Relaxed structures from a DFT study of the reaction Si* + 2 B(CH3)3(g) → [2 B in Si's place, with 2 CH3 adsorbed]* + Si(CH3)4(g) at a top Si atom (originally bonded to 4 O) on amorphous SiO2 with 1.4 free OH per nm²

They can include metastable forms and reference structures, such as a clean host or a free molecule. Learned potentials proposed many of the starting structures, and made any amorphous part.

A slab (B2C2H14O58Si28), relaxed in r2SCAN+rVV10 with the first 34 atoms held:
104
Lattice="12.0481 0 0 -0.1842 12.0409 0 0 0 30" pbc="T T F"
H 6.495 8.504 6
H 1.397 2.37 6.221
H 5.891 4.253 6.189
H 11.44 11.547 6.235
O 0.269 11.591 6.618
O 0.771 2.226 6.933
O 8.161 3.645 7.092
H 10.633 4.226 7.212
Si 6.606 3.958 7.436
Si 6.571 8.685 7.449
Si 0.771 0.764 7.654
O 7.192 10.182 7.744
H 2.94 4.14 7.884
Si 9.444 3.98 8.027
O 5.941 2.668 8.148
O 7.549 7.546 8.092
O 5.076 8.57 8.086
O 2.237 0.405 8.21
O 6.488 5.182 8.481
O 9.145 0.083 8.704
O 11.695 0.874 8.784
O 9.067 5.368 8.81
O 3.884 10.753 8.875
O 9.703 2.679 8.951
Si 7.654 6.183 8.968
Si 7.948 10.878 9.001
Si 3.326 0.06 9.346
Si 10.2 1.178 9.301
Si 4.285 9.267 9.312
O 8.806 9.659 9.647
O 2.968 8.441 9.835
O 6.863 11.426 10.101
O 5.329 9.28 10.562
O 2.308 11.819 10.685
Si 3.041 4.292 9.374
O 4.466 1.139 9.633
Si 5.361 2.46 9.622
O 3.097 5.883 9.552
O 4.415 3.695 10.025
O 1.818 3.655 10.238
O 6.685 2.337 10.537
O 7.337 6.413 10.539
Si 2.888 7.046 10.627
O 10.346 1.046 10.882
O 1.46 6.899 11.337
Si 9.115 9.452 11.266
O 9.073 3.195 11.603
O 11.728 3.175 11.655
O 4.138 7.099 11.668
O 10.56 10.016 11.694
Si 7.045 11.535 11.702
Si 7.661 2.455 11.785
Si 1.28 3.351 11.75
O 8.991 7.91 11.793
Si 10.424 2.299 11.923
Si 5.036 8.429 11.938
Si 7.656 6.976 12.019
Si 1.969 0.291 12.15
O 7.97 10.281 12.073
O 8.117 0.858 12.186
O 1.941 1.934 12.238
O 6.449 7.94 12.534
O 0.298 11.773 12.488
H 10.791 6.806 12.566
O 5.725 11.798 12.59
O 1.528 4.666 12.711
O 11.351 6.028 12.665
Si 0.909 6.204 12.702
O 4.238 9.392 12.925
O 6.833 3.021 13.008
Si 11.223 10.718 13.022
O 7.806 5.823 13.141
O 2.83 11.713 13.225
O 10.312 1.652 13.365
O -0.057 9.542 13.84
Si 9.095 0.597 13.936
O 1.361 7.235 13.885
Si 3.556 10.447 13.936
O 9.998 11.361 13.9
Si 5.963 12.004 14.249
O 7.551 11.654 14.393
Si 7.077 2.636 14.578
Si 1.09 8.681 14.617
Si 7.422 5.627 14.745
O 2.442 9.585 14.726
O 5.925 1.487 14.823
O 8.489 1.89 14.834
O 4.787 11.047 14.849
H 6.065 7.382 14.852
H 10.534 3.954 14.957
O 6.096 6.463 15.127
O 7.071 4.102 15.246
O 8.716 6.182 15.522
B 10.036 5.931 15.771
O 10.832 7.042 15.846
C 10.595 4.478 15.918
O 0.668 8.388 16.147
H 11.635 4.447 16.245
H 9.99 3.883 16.607
B 11.806 7.509 16.678
C 11.916 7.11 18.185
H 0.777 6.52 18.34
H 11.071 6.529 18.552
H -0.017 7.997 18.813

A slab (B2C2H14O58Si28), relaxed in r2SCAN+rVV10 with the first 34 atoms held:
104
Lattice="12.0481 0 0 -0.1842 12.0409 0 0 0 30" pbc="T T F"
H 6.495 8.504 6
H 1.397 2.37 6.221
H 5.891 4.253 6.189
H 11.44 11.547 6.235
O 0.269 11.591 6.618
O 0.771 2.226 6.933
O 8.161 3.645 7.092
H 10.633 4.226 7.212
Si 6.606 3.958 7.436
Si 6.571 8.685 7.449
Si 0.771 0.764 7.654
O 7.192 10.182 7.744
H 2.94 4.14 7.884
Si 9.444 3.98 8.027
O 5.941 2.668 8.148
O 7.549 7.546 8.092
O 5.076 8.57 8.086
O 2.237 0.405 8.21
O 6.488 5.182 8.481
O 9.145 0.083 8.704
O 11.695 0.874 8.784
O 9.067 5.368 8.81
O 3.884 10.753 8.875
O 9.703 2.679 8.951
Si 7.654 6.183 8.968
Si 7.948 10.878 9.001
Si 3.326 0.06 9.346
Si 10.2 1.178 9.301
Si 4.285 9.267 9.312
O 8.806 9.659 9.647
O 2.968 8.441 9.835
O 6.863 11.426 10.101
O 5.329 9.28 10.562
O 2.308 11.819 10.685
Si 3.032 4.293 9.375
O 4.465 1.145 9.635
Si 5.36 2.467 9.625
O 3.05 5.882 9.585
O 4.413 3.706 10.019
O 1.814 3.622 10.221
O 7.311 6.401 10.533
O 6.677 2.36 10.559
Si 2.841 7.057 10.648
O 10.378 1.055 10.882
Si 9.12 9.447 11.269
O 1.407 6.898 11.368
O 9.096 3.205 11.579
O 11.751 3.212 11.702
O 4.088 7.123 11.694
O 10.565 10.003 11.714
Si 7.062 11.549 11.702
Si 7.681 2.471 11.788
Si 1.318 3.352 11.752
O 8.95 7.915 11.765
Si 10.447 2.311 11.907
Si 5.018 8.439 11.936
Si 7.638 6.979 12.005
O 7.983 10.295 12.075
Si 1.98 0.287 12.153
O 8.142 0.873 12.177
O 1.955 1.928 12.241
O 6.419 7.926 12.536
O 0.308 11.772 12.481
O 5.746 11.824 12.593
O 1.643 4.664 12.693
Si 0.982 6.191 12.776
O 11.441 5.973 12.939
O 4.248 9.416 12.929
O 6.898 3.037 13.039
Si 11.251 10.703 13.03
O 7.788 5.826 13.131
O 2.843 11.723 13.232
O 10.329 1.694 13.366
Si 9.126 0.606 13.944
O 1.46 7.241 13.928
O -0.002 9.562 13.868
O 10.036 11.385 13.905
B 10.582 5.916 14.015
Si 3.578 10.468 13.952
H 10.51 3.926 14.207
Si 5.992 12.022 14.25
H 5.389 6.921 14.406
O 7.58 11.66 14.385
Si 7.134 2.643 14.611
O 10.171 4.748 14.579
O 10.166 7.093 14.579
Si 7.169 5.615 14.666
O 5.607 6.037 14.706
Si 1.126 8.686 14.678
O 5.972 1.5 14.836
O 2.488 9.607 14.766
O 8.538 1.88 14.871
O 4.816 11.072 14.853
O 7.13 4.1 15.289
B 9.137 7.41 15.44
O 8.07 6.566 15.61
H 8.362 9.421 15.716
H 10.074 9.33 16.096
C 9.133 8.788 16.171
C 0.655 8.334 16.414
H 11.854 7.657 16.485
H 1.507 7.871 16.918
H 0.411 9.253 16.948
H 8.853 8.681 17.221

A slab (B2C2H14O58Si28), relaxed in r2SCAN+rVV10 with the first 34 atoms held:
104
Lattice="12.0481 0 0 -0.1842 12.0409 0 0 0 30" pbc="T T F"
H 6.495 8.504 6
H 1.397 2.37 6.221
H 5.891 4.253 6.189
H 11.44 11.547 6.235
O 0.269 11.591 6.618
O 0.771 2.226 6.933
O 8.161 3.645 7.092
H 10.633 4.226 7.212
Si 6.606 3.958 7.436
Si 6.571 8.685 7.449
Si 0.771 0.764 7.654
O 7.192 10.182 7.744
H 2.94 4.14 7.884
Si 9.444 3.98 8.027
O 5.941 2.668 8.148
O 7.549 7.546 8.092
O 5.076 8.57 8.086
O 2.237 0.405 8.21
O 6.488 5.182 8.481
O 9.145 0.083 8.704
O 11.695 0.874 8.784
O 9.067 5.368 8.81
O 3.884 10.753 8.875
O 9.703 2.679 8.951
Si 7.654 6.183 8.968
Si 7.948 10.878 9.001
Si 3.326 0.06 9.346
Si 10.2 1.178 9.301
Si 4.285 9.267 9.312
O 8.806 9.659 9.647
O 2.968 8.441 9.835
O 6.863 11.426 10.101
O 5.329 9.28 10.562
O 2.308 11.819 10.685
Si 3.04 4.293 9.375
O 4.466 1.14 9.634
Si 5.359 2.461 9.621
O 3.096 5.884 9.556
O 4.414 3.695 10.025
O 1.817 3.657 10.24
O 6.681 2.34 10.541
O 7.348 6.403 10.542
Si 2.892 7.049 10.631
O 10.346 1.046 10.883
O 1.463 6.903 11.339
Si 9.12 9.45 11.264
O 9.073 3.195 11.602
O 11.728 3.174 11.658
O 4.14 7.099 11.671
O 10.566 10.016 11.688
Si 7.047 11.531 11.702
Si 7.662 2.456 11.785
Si 1.281 3.351 11.751
O 9.002 7.908 11.79
Si 10.423 2.298 11.922
Si 5.039 8.431 11.943
Si 7.655 6.988 12.017
O 7.982 10.287 12.073
Si 1.97 0.291 12.15
O 8.115 0.859 12.188
O 1.944 1.935 12.24
H 10.79 6.808 12.518
O 6.463 7.964 12.505
O 0.296 11.778 12.485
O 5.727 11.791 12.59
O 1.526 4.667 12.714
O 11.349 6.034 12.66
Si 0.907 6.205 12.699
O 4.218 9.398 12.908
O 6.842 3.024 13.014
Si 11.225 10.719 13.016
O 7.792 5.835 13.148
O 2.822 11.711 13.232
O 10.308 1.652 13.366
O -0.053 9.541 13.833
Si 9.095 0.593 13.934
O 1.359 7.228 13.892
Si 3.553 10.442 13.936
O 10.001 11.36 13.899
Si 5.963 11.994 14.248
O 7.553 11.651 14.394
Si 7.08 2.626 14.581
Si 1.088 8.68 14.613
Si 7.402 5.625 14.737
O 2.441 9.579 14.734
O 5.926 1.481 14.821
O 8.492 1.884 14.842
O 4.782 11.047 14.848
H 10.374 3.934 14.912
O 6.082 6.514 15.026
O 7.063 4.092 15.256
O 8.675 6.182 15.548
B 10.009 5.949 15.74
H 5.487 6.214 15.714
C 10.598 4.502 15.821
O 10.791 7.066 15.844
H 11.678 4.484 15.97
O 0.651 8.386 16.142
H 10.128 3.936 16.631
B 11.771 7.527 16.671
C 11.869 7.127 18.181
H 0.678 6.461 18.324
H 10.984 6.616 18.558
H 0.017 8.001 18.806

A slab (B2C2H14O58Si28), relaxed in r2SCAN+rVV10 with the first 34 atoms held:
104
Lattice="12.0481 0 0 -0.1842 12.0409 0 0 0 30" pbc="T T F"
H 6.495 8.504 6
H 1.397 2.37 6.221
H 5.891 4.253 6.189
H 11.44 11.547 6.235
O 0.269 11.591 6.618
O 0.771 2.226 6.933
O 8.161 3.645 7.092
H 10.633 4.226 7.212
Si 6.606 3.958 7.436
Si 6.571 8.685 7.449
Si 0.771 0.764 7.654
O 7.192 10.182 7.744
H 2.94 4.14 7.884
Si 9.444 3.98 8.027
O 5.941 2.668 8.148
O 7.549 7.546 8.092
O 5.076 8.57 8.086
O 2.237 0.405 8.21
O 6.488 5.182 8.481
O 9.145 0.083 8.704
O 11.695 0.874 8.784
O 9.067 5.368 8.81
O 3.884 10.753 8.875
O 9.703 2.679 8.951
Si 7.654 6.183 8.968
Si 7.948 10.878 9.001
Si 3.326 0.06 9.346
Si 10.2 1.178 9.301
Si 4.285 9.267 9.312
O 8.806 9.659 9.647
O 2.968 8.441 9.835
O 6.863 11.426 10.101
O 5.329 9.28 10.562
O 2.308 11.819 10.685
Si 3.032 4.289 9.374
O 4.469 1.139 9.636
Si 5.361 2.462 9.623
O 3.076 5.878 9.564
O 4.406 3.692 10.026
O 1.803 3.637 10.228
O 6.689 2.357 10.54
O 7.34 6.384 10.543
Si 2.883 7.05 10.635
O 10.377 1.063 10.882
Si 9.118 9.446 11.266
O 1.456 6.897 11.354
O 9.088 3.203 11.615
O 11.72 3.237 11.707
O 4.131 7.101 11.674
O 10.56 10.022 11.692
Si 7.052 11.536 11.701
Si 7.669 2.46 11.786
Si 1.298 3.349 11.753
O 8.975 7.913 11.762
Si 10.437 2.298 11.935
Si 5.037 8.429 11.944
Si 7.655 6.988 12.013
O 7.983 10.293 12.075
Si 1.965 0.277 12.151
O 8.128 0.866 12.174
O 1.925 1.922 12.236
H 10.959 5.385 12.278
O 6.453 7.95 12.509
O 0.293 11.769 12.485
O 5.733 11.808 12.589
O 1.6 4.66 12.7
Si 0.942 6.193 12.728
O 11.379 6.079 12.792
O 4.223 9.405 12.905
O 6.852 3.024 13.016
Si 11.224 10.706 13.021
O 7.799 5.832 13.144
O 2.82 11.709 13.235
O 10.323 1.646 13.372
O -0.043 9.546 13.847
Si 9.105 0.587 13.944
O 1.368 7.221 13.915
Si 3.556 10.441 13.939
O 10.006 11.357 13.91
Si 5.967 12.002 14.247
O 7.557 11.657 14.391
Si 7.092 2.63 14.585
Si 1.091 8.68 14.625
Si 7.416 5.632 14.735
O 2.45 9.575 14.738
O 5.937 1.487 14.828
O 8.505 1.886 14.841
O 4.786 11.054 14.846
H 10.278 3.919 14.916
O 6.089 6.512 15.02
O 7.082 4.097 15.258
O 8.682 6.194 15.551
C 10.639 4.538 15.741
H 11.73 4.539 15.717
B 10.023 5.978 15.726
H 5.535 6.25 15.757
O 10.781 7.096 15.911
O 0.665 8.394 16.158
H 10.325 4.01 16.648
B 11.784 7.549 16.711
C 11.91 7.144 18.217
H 0.552 6.296 18.299
H 10.964 6.829 18.657
H 0.289 7.945 18.82
